Relaxed structures: P63/mmc Hf(0001) on Pa-3 CuS2(100)

15 cells of Hf(0001) on 4 of CuS2(100), with [25-70] along [010]; the film is strained by +2.4% and −1.5% in the plane and −0.3% along its normal. The learned potential PET-MAD placed the film on the substrate, for up to three pairs of terminations. DFT then relaxed up to 6 Å on each side of the interface, with the rest of the substrate held and the rest of the film rigid, and the same atoms of each slab alone.

The strained slab of P63/mmc Hf(0001) alone (Hf75), relaxed in r2SCAN+rVV10:
75
Lattice="11.5214 0 0 0 11.5214 0 0 0 23.04" pbc="T T F"
Hf 3.396 0.182 6.616
Hf 6.468 0.949 6.616
Hf 9.541 1.718 6.615
Hf 1.092 2.486 6.617
Hf 4.163 3.255 6.617
Hf 7.237 4.023 6.617
Hf 10.308 4.791 6.616
Hf 1.86 5.559 6.616
Hf 4.932 6.327 6.616
Hf 8.005 7.095 6.616
Hf 11.077 7.863 6.616
Hf 2.628 8.631 6.617
Hf 5.7 9.399 6.616
Hf 8.772 10.168 6.616
Hf 0.323 10.936 6.616
Hf 1.642 0.732 8.968
Hf 4.714 1.5 8.968
Hf 7.787 2.268 8.968
Hf 10.858 3.037 8.968
Hf 2.41 3.805 8.969
Hf 5.482 4.573 8.969
Hf 8.555 5.341 8.969
Hf 0.106 6.109 8.968
Hf 3.178 6.877 8.968
Hf 6.25 7.645 8.968
Hf 9.323 8.413 8.968
Hf 0.874 9.182 8.968
Hf 3.946 9.949 8.968
Hf 7.019 10.717 8.969
Hf 10.091 11.486 8.968
Hf 3.39 0.176 11.522
Hf 6.463 0.944 11.522
Hf 9.535 1.712 11.522
Hf 1.086 2.48 11.522
Hf 4.158 3.248 11.522
Hf 7.231 4.017 11.522
Hf 10.303 4.785 11.522
Hf 1.854 5.553 11.522
Hf 4.926 6.321 11.522
Hf 7.999 7.089 11.522
Hf 11.071 7.857 11.522
Hf 2.622 8.625 11.522
Hf 5.694 9.393 11.522
Hf 8.767 10.161 11.522
Hf 0.318 10.929 11.522
Hf 1.635 0.726 14.078
Hf 4.707 1.494 14.078
Hf 7.779 2.262 14.078
Hf 10.852 3.03 14.078
Hf 2.403 3.799 14.078
Hf 5.475 4.567 14.078
Hf 8.547 5.335 14.078
Hf 0.098 6.103 14.078
Hf 3.171 6.871 14.078
Hf 6.243 7.639 14.078
Hf 9.315 8.407 14.078
Hf 0.866 9.175 14.078
Hf 3.939 9.943 14.078
Hf 7.011 10.711 14.078
Hf 10.084 11.479 14.078
Hf 3.387 0.182 16.489
Hf 6.46 0.951 16.489
Hf 9.532 1.719 16.489
Hf 1.083 2.487 16.489
Hf 4.155 3.255 16.489
Hf 7.228 4.023 16.489
Hf 10.3 4.791 16.489
Hf 1.851 5.559 16.489
Hf 4.923 6.327 16.489
Hf 7.996 7.095 16.489
Hf 11.068 7.863 16.489
Hf 2.619 8.632 16.489
Hf 5.691 9.4 16.489
Hf 8.764 10.168 16.489
Hf 0.315 10.936 16.489
